Relaxed structures from a DFT study of Be on Ga's site in GaN (P63mc)

They can include metastable forms and reference structures, such as a clean host or a free molecule. Learned potentials proposed many of the starting structures, and made any amorphous part.

A periodic cell (BeGa149N150, net moment 1 μB), relaxed in HSE06:
300
Lattice="15.9242 0 0 -7.9621 13.7908 0 0 0 15.534" pbc="T T T"
Ga 0 1.838 0.003
Ga 3.184 1.839 -0.001
Ga 6.369 1.839 -0.001
Ga 9.553 1.838 0.003
Ga 1.593 4.598 0.001
Ga 4.777 4.597 0
Ga 7.96 4.598 0.001
Ga -3.186 7.356 0.003
Ga 0.001 7.356 0.001
Ga 3.184 7.355 -0.001
Ga 6.369 7.355 -0.001
Ga 9.553 7.356 0.001
Ga -4.778 10.113 -0.001
Ga -1.593 10.113 -0.001
Ga 1.592 10.113 0
Ga 4.777 10.113 -0.001
Ga 7.961 10.113 0
Ga -6.371 12.871 -0.001
Ga -3.186 12.872 -0.001
Ga 0 12.871 -0.001
Ga 3.184 12.87 0.001
Ga 6.369 12.87 0.001
N 12.739 1.838 1.948
N -1.592 4.598 1.948
N 11.145 4.598 1.948
N -0.002 1.839 1.955
N 3.184 1.839 1.953
N 6.369 1.839 1.953
N 9.555 1.84 1.955
N 1.591 4.597 1.954
N 4.777 4.597 1.954
N 7.962 4.597 1.954
N -3.186 7.354 1.955
N -0.001 7.355 1.954
N 3.184 7.355 1.953
N 6.369 7.355 1.952
N 9.554 7.355 1.954
N -4.778 10.113 1.953
N -1.593 10.113 1.953
N 1.591 10.114 1.954
N 4.777 10.114 1.952
N 7.962 10.114 1.954
N -6.371 12.871 1.953
N -3.186 12.872 1.952
N 0 12.871 1.953
N 3.184 12.872 1.954
N 6.369 12.872 1.954
Ga 1.592 0.92 2.589
Ga 4.777 0.92 2.589
Ga 7.961 0.92 2.589
Ga 11.148 0.921 2.59
Ga 14.329 0.921 2.59
Ga -0.003 3.679 2.59
Ga 3.183 3.678 2.591
Ga 6.37 3.678 2.591
Ga 9.556 3.679 2.59
Ga 12.739 3.678 2.579
Ga -1.593 6.433 2.59
Ga 1.592 6.436 2.59
Ga 4.777 6.436 2.589
Ga 7.962 6.436 2.59
Ga 11.146 6.433 2.59
Ga -3.186 9.194 2.589
Ga -0.001 9.193 2.591
Ga 3.184 9.194 2.589
Ga 6.369 9.194 2.589
Ga 9.554 9.193 2.591
Ga -4.778 11.952 2.589
Ga -1.593 11.952 2.589
Ga 1.592 11.953 2.591
Ga 4.777 11.952 2.59
Ga 7.961 11.953 2.591
N 1.591 0.92 4.541
N 4.777 0.92 4.542
N 7.962 0.92 4.541
N 11.15 0.923 4.544
N 14.327 0.923 4.544
N -0.006 3.679 4.544
N 3.182 3.679 4.544
N 6.371 3.679 4.544
N 9.559 3.679 4.544
N 12.739 3.678 4.522
N -1.594 6.431 4.544
N 1.591 6.435 4.543
N 4.777 6.436 4.542
N 7.962 6.435 4.543
N 11.147 6.431 4.544
N -3.186 9.193 4.541
N -0.001 9.192 4.544
N 3.184 9.194 4.542
N 6.369 9.194 4.542
N 9.554 9.191 4.544
N -4.778 11.952 4.542
N -1.593 11.952 4.542
N 1.594 11.953 4.544
N 4.777 11.953 4.543
N 7.959 11.953 4.544
Ga -0.001 1.839 5.178
Ga 3.183 1.839 5.178
Ga 6.37 1.839 5.178
Ga 9.555 1.839 5.178
Ga 12.739 1.849 5.185
Ga -1.602 4.592 5.185
Ga 1.586 4.597 5.181
Ga 4.777 4.597 5.179
Ga 7.967 4.597 5.181
Ga 11.155 4.592 5.185
Ga -3.186 7.354 5.178
Ga -0.004 7.351 5.181
Ga 3.183 7.355 5.178
Ga 6.37 7.355 5.178
Ga 9.557 7.351 5.181
Ga -4.778 10.113 5.178
Ga -1.593 10.113 5.178
Ga 1.592 10.113 5.179
Ga 4.777 10.115 5.178
Ga 7.961 10.113 5.179
Ga -6.371 12.872 5.178
Ga -3.186 12.872 5.178
Ga 0 12.872 5.178
Ga 3.186 12.876 5.181
Ga 6.367 12.876 5.181
N -0.001 1.839 7.128
N 3.182 1.839 7.131
N 6.371 1.839 7.131
N 9.554 1.839 7.128
N 12.739 1.973 7.149
N -1.709 4.53 7.149
N 11.262 4.53 7.149
N 1.564 4.591 7.134
N 4.777 4.595 7.132
N 7.99 4.591 7.134
N -0.02 7.334 7.134
N 9.574 7.334 7.134
N -3.186 7.355 7.128
N 3.18 7.353 7.132
N 6.373 7.353 7.132
N -4.777 10.112 7.131
N -1.594 10.112 7.131
N 1.59 10.115 7.132
N 4.777 10.118 7.132
N 7.964 10.115 7.132
N -6.371 12.873 7.131
N -3.186 12.872 7.131
N 0 12.873 7.131
N 3.193 12.899 7.134
N 6.361 12.899 7.134
Be 12.739 3.678 7.331
Ga 1.586 0.923 7.765
Ga 4.777 0.921 7.765
Ga 7.967 0.923 7.765
Ga 11.176 0.973 7.753
Ga 14.302 0.973 7.753
Ga -0.062 3.676 7.753
Ga 3.171 3.678 7.762
Ga 6.382 3.678 7.762
Ga 9.615 3.676 7.753
Ga -1.625 6.383 7.753
Ga 1.582 6.43 7.764
Ga 4.777 6.435 7.765
Ga 7.971 6.43 7.764
Ga 11.178 6.383 7.753
Ga -3.186 9.187 7.765
Ga -0.007 9.183 7.762
Ga 3.183 9.194 7.765
Ga 6.37 9.194 7.765
Ga 9.56 9.183 7.762
Ga -4.779 11.951 7.765
Ga -1.592 11.951 7.765
Ga 1.598 11.963 7.762
Ga 4.777 11.963 7.764
Ga 7.955 11.963 7.762
N 1.59 0.921 9.719
N 4.777 0.919 9.719
N 7.963 0.921 9.719
N 11.146 0.918 9.713
N 14.332 0.918 9.713
N 0.001 3.678 9.713
N 3.185 3.677 9.716
N 6.368 3.677 9.716
N 9.552 3.678 9.713
N -1.592 6.437 9.713
N 1.592 6.436 9.719
N 4.777 6.436 9.719
N 7.961 6.436 9.719
N 11.145 6.437 9.713
N -3.186 9.192 9.719
N -0.001 9.195 9.716
N 3.184 9.194 9.719
N 6.369 9.194 9.719
N 9.554 9.195 9.716
N -4.778 11.952 9.719
N -1.593 11.952 9.719
N 1.591 11.952 9.716
N 4.777 11.952 9.719
N 7.962 11.952 9.716
N 12.739 3.678 9.968
Ga 1.596 4.596 10.348
Ga 7.957 4.596 10.348
Ga 0.001 7.36 10.348
Ga 9.552 7.36 10.348
Ga 3.181 12.868 10.348
Ga 6.372 12.868 10.348
Ga -0.002 1.84 10.352
Ga 3.184 1.839 10.353
Ga 6.369 1.839 10.353
Ga 9.555 1.84 10.352
Ga 12.739 1.782 10.367
Ga -1.544 4.626 10.367
Ga 4.777 4.597 10.351
Ga 11.097 4.626 10.367
Ga -3.186 7.354 10.352
Ga 3.184 7.355 10.353
Ga 6.369 7.355 10.353
Ga -4.778 10.113 10.353
Ga -1.594 10.113 10.353
Ga 1.591 10.114 10.351
Ga 4.777 10.113 10.353
Ga 7.962 10.114 10.351
Ga -6.37 12.872 10.353
Ga -3.186 12.872 10.354
Ga -0.001 12.872 10.353
N -0.001 1.839 12.307
N 3.184 1.839 12.307
N 6.369 1.839 12.307
N 9.554 1.839 12.307
N 12.739 1.832 12.32
N -1.587 4.601 12.32
N 1.592 4.596 12.305
N 4.777 4.597 12.306
N 7.961 4.596 12.305
N 11.14 4.601 12.32
N -3.186 7.355 12.307
N -0.001 7.356 12.305
N 3.184 7.355 12.307
N 6.369 7.355 12.307
N 9.554 7.356 12.305
N -4.778 10.113 12.307
N -1.593 10.113 12.307
N 1.592 10.113 12.306
N 4.777 10.114 12.307
N 7.961 10.113 12.306
N -6.37 12.871 12.307
N -3.186 12.872 12.308
N -0.001 12.871 12.307
N 3.183 12.871 12.305
N 6.37 12.871 12.305
Ga 1.593 0.919 12.943
Ga 4.777 0.919 12.943
Ga 7.96 0.919 12.943
Ga 11.14 0.915 12.949
Ga 14.338 0.915 12.949
Ga 0.007 3.674 12.949
Ga 3.185 3.678 12.943
Ga 6.368 3.678 12.943
Ga 9.546 3.674 12.949
Ga 12.739 3.678 12.944
Ga -1.592 6.444 12.949
Ga 1.592 6.436 12.942
Ga 4.777 6.436 12.943
Ga 7.962 6.436 12.942
Ga 11.145 6.444 12.949
Ga -3.186 9.196 12.943
Ga 0 9.195 12.943
Ga 3.184 9.194 12.943
Ga 6.369 9.194 12.943
Ga 9.553 9.195 12.943
Ga -4.778 11.952 12.943
Ga -1.593 11.952 12.943
Ga 1.591 11.951 12.943
Ga 4.777 11.952 12.942
Ga 7.962 11.951 12.943
N 1.592 0.92 14.897
N 4.777 0.92 14.897
N 7.961 0.92 14.897
N 11.145 0.919 14.899
N 14.333 0.919 14.899
N 0.001 3.677 14.899
N 3.184 3.678 14.897
N 6.369 3.678 14.897
N 9.552 3.677 14.899
N 12.739 3.678 14.896
N -1.593 6.438 14.899
N 1.591 6.436 14.896
N 4.777 6.436 14.897
N 7.962 6.436 14.896
N 11.146 6.438 14.899
N -3.186 9.194 14.897
N 0 9.194 14.897
N 3.184 9.194 14.897
N 6.369 9.194 14.897
N 9.553 9.194 14.897
N -4.778 11.952 14.897
N -1.593 11.952 14.897
N 1.592 11.952 14.897
N 4.777 11.953 14.896
N 7.961 11.952 14.897
Ga 12.739 1.838 15.531
Ga -1.592 4.598 15.531
Ga 11.145 4.598 15.531

A periodic cell (BeGa149N150, charge -1), relaxed in HSE06:
300
Lattice="15.9242 0 0 -7.9621 13.7908 0 0 0 15.534" pbc="T T T"
Ga 3.183 1.84 0
Ga 6.37 1.84 0
Ga 4.777 4.597 0
Ga 3.183 7.355 0
Ga 6.37 7.355 0
Ga -4.778 10.112 0
Ga -1.593 10.112 0
Ga 1.591 10.114 0
Ga 4.777 10.115 0
Ga 7.962 10.114 0
Ga -6.372 12.873 0
Ga -3.186 12.872 0
Ga 0.001 12.873 0
N 12.739 1.84 1.942
N -1.594 4.597 1.942
N 11.147 4.597 1.942
N -0.004 1.841 1.952
N 3.184 1.839 1.953
N 6.37 1.839 1.953
N 9.557 1.841 1.952
N 1.588 4.596 1.953
N 4.777 4.597 1.954
N 7.965 4.596 1.953
N -3.186 7.351 1.952
N -0.004 7.353 1.953
N 3.183 7.355 1.954
N 6.37 7.355 1.954
N 9.557 7.353 1.953
N -4.778 10.113 1.953
N -1.593 10.113 1.953
N 1.591 10.114 1.954
N 4.777 10.115 1.954
N 7.962 10.114 1.954
N -6.371 12.872 1.953
N -3.186 12.872 1.954
N 0 12.872 1.953
N 3.185 12.876 1.953
N 6.369 12.876 1.953
Ga 1.587 0.922 2.589
Ga 4.777 0.921 2.59
Ga 7.966 0.922 2.589
Ga 11.153 0.926 2.598
Ga 14.324 0.926 2.598
Ga -0.01 3.681 2.598
Ga 3.181 3.679 2.591
Ga 6.372 3.679 2.591
Ga 9.563 3.68 2.598
Ga 12.739 3.678 2.588
Ga -1.595 6.427 2.598
Ga 1.589 6.434 2.591
Ga 4.777 6.436 2.591
Ga 7.964 6.434 2.591
Ga 11.149 6.427 2.598
Ga -3.186 9.189 2.589
Ga -0.001 9.191 2.591
Ga 3.184 9.194 2.591
Ga 6.369 9.194 2.591
Ga 9.555 9.191 2.591
Ga -4.779 11.952 2.59
Ga -1.592 11.952 2.59
Ga 1.594 11.955 2.591
Ga 4.777 11.956 2.591
Ga 7.959 11.955 2.591
N 1.59 0.921 4.541
N 4.777 0.921 4.543
N 7.963 0.921 4.541
N 11.155 0.928 4.549
N 14.322 0.928 4.549
N -0.012 3.681 4.549
N 3.181 3.68 4.544
N 6.372 3.68 4.544
N 9.566 3.681 4.549
N 12.739 3.678 4.519
N -1.596 6.424 4.549
N 1.59 6.435 4.543
N 4.777 6.436 4.543
N 7.963 6.435 4.543
N 11.149 6.424 4.549
N -3.186 9.192 4.541
N -0.001 9.191 4.544
N 3.184 9.194 4.543
N 6.369 9.194 4.543
N 9.554 9.191 4.544
N -4.779 11.952 4.543
N -1.592 11.952 4.543
N 1.595 11.954 4.544
N 4.777 11.954 4.543
N 7.958 11.954 4.544
Ga -0.007 1.843 5.183
Ga 3.181 1.84 5.179
Ga 6.372 1.84 5.179
Ga 9.56 1.842 5.183
Ga 12.739 1.873 5.233
Ga -1.622 4.58 5.233
Ga 1.579 4.595 5.184
Ga 4.777 4.596 5.181
Ga 7.974 4.595 5.184
Ga 11.176 4.58 5.233
Ga -3.186 7.349 5.183
Ga -0.009 7.346 5.184
Ga 9.562 7.346 5.184
Ga 3.181 7.354 5.18
Ga 6.372 7.354 5.18
Ga -4.777 10.111 5.179
Ga -1.594 10.111 5.179
Ga 1.591 10.114 5.181
Ga 4.777 10.117 5.18
Ga 7.962 10.114 5.181
Ga -6.372 12.874 5.179
Ga -3.186 12.872 5.179
Ga 0.001 12.874 5.179
Ga 3.188 12.884 5.184
Ga 6.365 12.884 5.184
N 0 1.838 7.13
N 3.183 1.839 7.132
N 6.37 1.839 7.132
N 9.553 1.838 7.13
N 1.572 4.592 7.135
N 4.777 4.595 7.134
N 7.981 4.591 7.135
N -0.015 7.341 7.135
N 9.569 7.341 7.135
N -3.186 7.357 7.13
N 3.181 7.354 7.133
N 6.372 7.354 7.133
N -4.777 10.113 7.132
N -1.594 10.113 7.132
N 1.589 10.115 7.134
N 4.777 10.117 7.133
N 7.964 10.115 7.134
N -6.37 12.873 7.132
N -3.186 12.872 7.132
N -0.001 12.873 7.132
N 3.189 12.891 7.135
N 6.364 12.891 7.135
N 12.739 1.951 7.169
N -1.69 4.541 7.169
N 11.243 4.541 7.169
Ga 1.583 0.925 7.766
Ga 4.777 0.922 7.767
Ga 7.97 0.925 7.766
Ga 11.181 0.972 7.76
Ga 14.296 0.972 7.76
Ga -0.063 3.682 7.76
Ga 3.171 3.679 7.765
Ga 6.382 3.679 7.765
Ga 9.616 3.682 7.76
Be 12.739 3.678 7.771
Ga -1.621 6.38 7.76
Ga 1.581 6.43 7.765
Ga 4.777 6.435 7.766
Ga 7.972 6.43 7.765
Ga 11.174 6.38 7.76
Ga -3.186 9.184 7.766
Ga -0.006 9.182 7.765
Ga 3.183 9.195 7.766
Ga 6.37 9.195 7.766
Ga 9.559 9.182 7.765
Ga -4.78 11.951 7.766
Ga -1.591 11.951 7.766
Ga 1.599 11.963 7.765
Ga 4.777 11.965 7.765
Ga 7.954 11.963 7.765
N 12.739 3.678 9.605
N 1.593 0.919 9.72
N 4.777 0.92 9.721
N 7.96 0.919 9.72
N 11.145 0.921 9.718
N 14.332 0.921 9.718
N -0.001 3.677 9.718
N 3.183 3.679 9.72
N 6.37 3.679 9.72
N 9.554 3.677 9.718
N -1.594 6.436 9.718
N 1.592 6.436 9.719
N 4.777 6.436 9.72
N 7.961 6.436 9.719
N 11.147 6.436 9.718
N -3.185 9.196 9.72
N 0 9.193 9.72
N 3.185 9.194 9.72
N 6.369 9.194 9.72
N 9.554 9.193 9.72
N -4.778 11.952 9.721
N -1.593 11.952 9.721
N 1.593 11.953 9.72
N 4.777 11.952 9.719
N 7.96 11.953 9.72
Ga -0.006 1.842 10.346
Ga 9.559 1.842 10.346
Ga 12.739 1.882 10.304
Ga -1.63 4.576 10.304
Ga 1.582 4.595 10.348
Ga 7.971 4.595 10.348
Ga 11.183 4.576 10.304
Ga -3.185 7.35 10.346
Ga -0.008 7.348 10.348
Ga 9.561 7.348 10.348
Ga 3.187 12.882 10.348
Ga 6.366 12.882 10.348
Ga 3.182 1.84 10.353
Ga 6.371 1.84 10.353
Ga 4.777 4.596 10.352
Ga 3.182 7.354 10.353
Ga 6.371 7.354 10.354
Ga -4.778 10.111 10.353
Ga -1.593 10.111 10.353
Ga 1.591 10.114 10.352
Ga 4.777 10.116 10.353
Ga 7.962 10.114 10.352
Ga -6.372 12.873 10.353
Ga -3.186 12.872 10.354
Ga 0.001 12.873 10.353
N 0.001 1.838 12.304
N 3.184 1.839 12.309
N 6.369 1.839 12.309
N 9.553 1.838 12.304
N 12.739 1.844 12.285
N -1.597 4.595 12.285
N 1.592 4.598 12.306
N 4.777 4.597 12.309
N 7.962 4.598 12.306
N 11.151 4.595 12.285
N -3.186 7.357 12.304
N -0.001 7.355 12.306
N 3.184 7.355 12.309
N 6.369 7.355 12.309
N 9.554 7.355 12.306
N -4.778 10.114 12.309
N -1.593 10.114 12.309
N 1.591 10.114 12.309
N 4.777 10.114 12.309
N 7.962 10.114 12.309
N -6.37 12.872 12.309
N -3.186 12.872 12.309
N -0.001 12.872 12.309
N 3.184 12.872 12.306
N 6.369 12.872 12.306
Ga 1.589 0.922 12.942
Ga 4.777 0.921 12.944
Ga 7.965 0.922 12.942
Ga 11.153 0.926 12.929
Ga 14.325 0.926 12.929
Ga -0.009 3.68 12.929
Ga 3.182 3.679 12.942
Ga 6.372 3.679 12.942
Ga 9.562 3.68 12.929
Ga 12.739 3.678 12.927
Ga -1.595 6.428 12.929
Ga 1.589 6.435 12.941
Ga 4.777 6.436 12.943
Ga 7.964 6.435 12.941
Ga 11.148 6.428 12.929
Ga -3.186 9.19 12.942
Ga -0.001 9.191 12.942
Ga 3.184 9.194 12.943
Ga 6.369 9.194 12.943
Ga 9.554 9.191 12.942
Ga -4.779 11.952 12.944
Ga -1.592 11.952 12.944
Ga 1.594 11.954 12.942
Ga 4.777 11.955 12.941
Ga 7.959 11.954 12.942
N 1.591 0.92 14.898
N 4.777 0.92 14.898
N 7.963 0.92 14.898
N 11.147 0.921 14.888
N 14.33 0.921 14.888
N -0.002 3.678 14.888
N 3.184 3.678 14.898
N 6.37 3.678 14.898
N 9.555 3.678 14.888
N 12.739 3.678 14.886
N -1.593 6.435 14.888
N 1.591 6.436 14.897
N 4.777 6.436 14.898
N 7.962 6.436 14.897
N 11.147 6.435 14.888
N -3.186 9.193 14.898
N 0 9.193 14.898
N 3.184 9.194 14.898
N 6.369 9.194 14.898
N 9.554 9.193 14.898
N -4.778 11.952 14.898
N -1.593 11.952 14.898
N 1.593 11.953 14.898
N 4.777 11.953 14.897
N 7.961 11.953 14.898
Ga -0.005 1.842 15.531
Ga 9.558 1.842 15.531
Ga 12.739 1.841 15.526
Ga -1.595 4.596 15.526
Ga 1.587 4.595 15.532
Ga 7.966 4.595 15.532
Ga 11.148 4.596 15.526
Ga -3.186 7.35 15.531
Ga -0.004 7.352 15.532
Ga 9.558 7.352 15.532
Ga 3.185 12.877 15.532
Ga 6.368 12.877 15.532

A periodic cell (BeGa149N150, net moment 1 μB), relaxed in DD-r2SCAN (18.4% exact exchange):
300
Lattice="15.8551 0 0 -7.9275 13.7309 0 0 0 15.4707" pbc="T T T"
Ga 0 1.83 0.003
Ga 3.171 1.831 -0.001
Ga 6.341 1.831 -0.001
Ga 9.511 1.83 0.003
Ga 1.586 4.578 0.001
Ga 4.756 4.577 0
Ga 7.926 4.578 0.001
Ga -3.172 7.324 0.003
Ga 0 7.324 0.001
Ga 3.17 7.323 -0.001
Ga 6.341 7.323 -0.001
Ga 9.511 7.324 0.001
Ga -4.758 10.069 -0.001
Ga -1.586 10.069 -0.001
Ga 1.585 10.069 0
Ga 4.756 10.069 -0.001
Ga 7.927 10.069 0
Ga -6.343 12.815 -0.001
Ga -3.172 12.816 -0.001
Ga 0 12.815 -0.001
Ga 3.17 12.814 0.001
Ga 6.341 12.814 0.001
N -0.002 1.831 1.947
N 3.17 1.831 1.944
N 6.342 1.831 1.944
N 9.513 1.831 1.947
N 12.683 1.83 1.94
N -1.585 4.578 1.94
N 1.584 4.577 1.946
N 4.756 4.577 1.945
N 7.928 4.577 1.946
N 11.097 4.578 1.94
N -3.172 7.322 1.947
N -0.001 7.323 1.946
N 3.17 7.323 1.944
N 6.342 7.323 1.944
N 9.513 7.323 1.946
N -4.758 10.069 1.944
N -1.586 10.069 1.944
N 1.585 10.07 1.945
N 4.756 10.07 1.944
N 7.927 10.07 1.945
N -6.343 12.816 1.944
N -3.172 12.816 1.944
N 0 12.816 1.944
N 3.171 12.816 1.946
N 6.341 12.816 1.946
Ga 1.585 0.916 2.578
Ga 4.756 0.916 2.578
Ga 7.927 0.916 2.578
Ga 11.1 0.917 2.58
Ga 14.267 0.917 2.58
Ga -0.003 3.663 2.58
Ga 3.17 3.662 2.58
Ga 6.342 3.662 2.58
Ga 9.514 3.663 2.58
Ga 12.683 3.662 2.569
Ga -1.586 6.405 2.58
Ga 1.585 6.408 2.58
Ga 4.756 6.408 2.579
Ga 7.927 6.408 2.58
Ga 11.098 6.405 2.58
Ga -3.172 9.154 2.578
Ga -0.001 9.153 2.58
Ga 3.17 9.154 2.579
Ga 6.341 9.154 2.579
Ga 9.512 9.153 2.58
Ga -4.757 11.9 2.578
Ga -1.586 11.9 2.578
Ga 1.585 11.901 2.58
Ga 4.756 11.9 2.58
Ga 7.926 11.901 2.58
N 1.584 0.916 4.522
N 4.756 0.916 4.523
N 7.927 0.916 4.522
N 11.102 0.919 4.525
N 14.265 0.919 4.525
N -0.005 3.663 4.525
N 3.168 3.663 4.525
N 6.343 3.663 4.525
N 9.517 3.663 4.525
N 12.683 3.662 4.504
N -1.587 6.403 4.525
N 1.584 6.407 4.524
N 4.756 6.408 4.524
N 7.928 6.407 4.524
N 11.099 6.403 4.525
N -3.172 9.153 4.522
N -0.001 9.152 4.525
N 3.17 9.154 4.524
N 6.341 9.154 4.524
N 9.513 9.152 4.525
N -4.758 11.9 4.523
N -1.586 11.9 4.523
N 1.587 11.902 4.525
N 4.756 11.901 4.524
N 7.925 11.902 4.525
Ga -0.001 1.831 5.157
Ga 3.17 1.831 5.157
Ga 6.342 1.831 5.157
Ga 9.513 1.831 5.157
Ga 12.683 1.84 5.164
Ga -1.594 4.572 5.164
Ga 1.58 4.576 5.16
Ga 4.756 4.577 5.158
Ga 7.932 4.576 5.16
Ga 11.106 4.572 5.164
Ga -3.172 7.323 5.157
Ga -0.004 7.319 5.16
Ga 3.169 7.323 5.157
Ga 6.342 7.323 5.157
Ga 9.515 7.319 5.16
Ga -4.757 10.069 5.157
Ga -1.587 10.069 5.157
Ga 1.585 10.069 5.158
Ga 4.756 10.071 5.157
Ga 7.927 10.069 5.158
Ga -6.343 12.816 5.157
Ga -3.172 12.816 5.157
Ga 0 12.816 5.157
Ga 3.172 12.82 5.16
Ga 6.339 12.82 5.16
N -0.001 1.831 7.098
N 3.169 1.831 7.101
N 6.343 1.831 7.101
N 9.513 1.831 7.098
N 12.683 1.96 7.12
N -1.698 4.513 7.12
N 11.21 4.513 7.12
N 1.558 4.571 7.105
N 4.756 4.575 7.103
N 7.954 4.571 7.105
N -3.172 7.323 7.098
N -0.02 7.303 7.105
N 3.166 7.321 7.102
N 6.346 7.321 7.102
N 9.531 7.303 7.105
N -4.756 10.068 7.101
N -1.587 10.068 7.101
N 1.583 10.071 7.103
N 4.756 10.074 7.102
N 7.929 10.071 7.103
N -6.343 12.817 7.101
N -3.172 12.816 7.101
N 0 12.817 7.101
N 3.178 12.842 7.105
N 6.333 12.842 7.105
Be 12.683 3.662 7.302
Ga 1.579 0.919 7.733
Ga 4.756 0.917 7.733
Ga 7.932 0.919 7.733
Ga 11.127 0.968 7.722
Ga 14.24 0.968 7.722
Ga -0.06 3.66 7.722
Ga 3.158 3.662 7.731
Ga 6.354 3.662 7.731
Ga 9.572 3.66 7.722
Ga -1.617 6.357 7.722
Ga 1.576 6.403 7.733
Ga 4.756 6.407 7.734
Ga 7.936 6.403 7.733
Ga 11.129 6.357 7.722
Ga -3.172 9.148 7.733
Ga -0.006 9.143 7.731
Ga 9.518 9.143 7.731
Ga 3.169 9.155 7.734
Ga 6.342 9.155 7.734
Ga -4.759 11.899 7.733
Ga -1.585 11.899 7.733
Ga 1.591 11.911 7.731
Ga 4.756 11.911 7.733
Ga 7.92 11.911 7.731
N 1.583 0.916 9.679
N 4.756 0.915 9.679
N 7.928 0.916 9.679
N 11.097 0.913 9.673
N 14.27 0.913 9.673
N 0.002 3.662 9.673
N 3.171 3.661 9.677
N 6.34 3.661 9.677
N 9.51 3.662 9.673
N -1.585 6.41 9.673
N 1.585 6.408 9.679
N 4.756 6.408 9.679
N 7.927 6.408 9.679
N 11.097 6.41 9.673
N -3.172 9.152 9.679
N -0.001 9.155 9.677
N 3.17 9.154 9.679
N 6.341 9.154 9.679
N 9.513 9.155 9.677
N -4.757 11.9 9.679
N -1.586 11.9 9.679
N 1.584 11.9 9.676
N 4.756 11.9 9.679
N 7.928 11.9 9.677
N 12.683 3.662 9.925
Ga -0.002 1.831 10.31
Ga 3.17 1.83 10.311
Ga 6.341 1.83 10.311
Ga 9.513 1.831 10.31
Ga 12.683 1.772 10.325
Ga -1.535 4.606 10.325
Ga 1.59 4.576 10.307
Ga 4.756 4.577 10.309
Ga 7.922 4.576 10.307
Ga 11.047 4.606 10.325
Ga -3.172 7.322 10.31
Ga 0.001 7.328 10.307
Ga 3.17 7.323 10.311
Ga 6.341 7.323 10.311
Ga 9.511 7.328 10.307
Ga -4.757 10.07 10.311
Ga -1.587 10.07 10.311
Ga 1.584 10.07 10.309
Ga 4.756 10.069 10.311
Ga 7.927 10.07 10.309
Ga -6.342 12.816 10.311
Ga -3.172 12.816 10.312
Ga -0.001 12.816 10.311
Ga 3.167 12.812 10.307
Ga 6.345 12.812 10.307
N -0.001 1.831 12.256
N 3.17 1.831 12.257
N 6.341 1.831 12.257
N 9.512 1.831 12.256
N 12.683 1.824 12.268
N -1.58 4.581 12.268
N 1.585 4.576 12.254
N 4.756 4.577 12.255
N 7.926 4.576 12.254
N 11.092 4.581 12.268
N -3.172 7.323 12.256
N -0.001 7.324 12.254
N 3.17 7.323 12.257
N 6.342 7.323 12.257
N 9.513 7.324 12.254
N -4.757 10.069 12.257
N -1.586 10.069 12.257
N 1.585 10.069 12.255
N 4.756 10.07 12.257
N 7.927 10.069 12.255
N -6.343 12.815 12.257
N -3.172 12.816 12.257
N -0.001 12.815 12.257
N 3.17 12.815 12.254
N 6.342 12.815 12.254
Ga 1.586 0.915 12.891
Ga 4.756 0.915 12.891
Ga 7.926 0.915 12.89
Ga 11.092 0.911 12.896
Ga 14.275 0.911 12.896
Ga 0.007 3.658 12.896
Ga 3.171 3.662 12.89
Ga 6.34 3.662 12.89
Ga 9.505 3.658 12.896
Ga 12.683 3.662 12.892
Ga -1.585 6.416 12.896
Ga 1.585 6.408 12.889
Ga 4.756 6.408 12.89
Ga 7.927 6.408 12.889
Ga 11.097 6.416 12.896
Ga -3.172 9.156 12.89
Ga 0 9.155 12.89
Ga 3.17 9.154 12.89
Ga 6.341 9.154 12.89
Ga 9.512 9.155 12.89
Ga -4.757 11.9 12.891
Ga -1.586 11.9 12.891
Ga 1.585 11.899 12.89
Ga 4.756 11.9 12.889
Ga 7.927 11.899 12.89
N 1.585 0.916 14.836
N 4.756 0.916 14.836
N 7.927 0.916 14.836
N 11.096 0.915 14.838
N 14.27 0.915 14.838
N 0.001 3.661 14.838
N 3.17 3.662 14.836
N 6.341 3.662 14.836
N 9.511 3.661 14.838
N 12.683 3.662 14.834
N -1.586 6.41 14.838
N 1.584 6.408 14.835
N 4.756 6.408 14.836
N 7.927 6.408 14.835
N 11.098 6.41 14.838
N -3.172 9.154 14.836
N 0 9.154 14.836
N 3.17 9.154 14.836
N 6.342 9.154 14.836
N 9.512 9.154 14.836
N -4.757 11.9 14.836
N -1.586 11.9 14.836
N 1.585 11.9 14.836
N 4.756 11.901 14.835
N 7.927 11.9 14.836
Ga 12.683 1.83 15.468
Ga -1.585 4.578 15.468
Ga 11.097 4.578 15.468
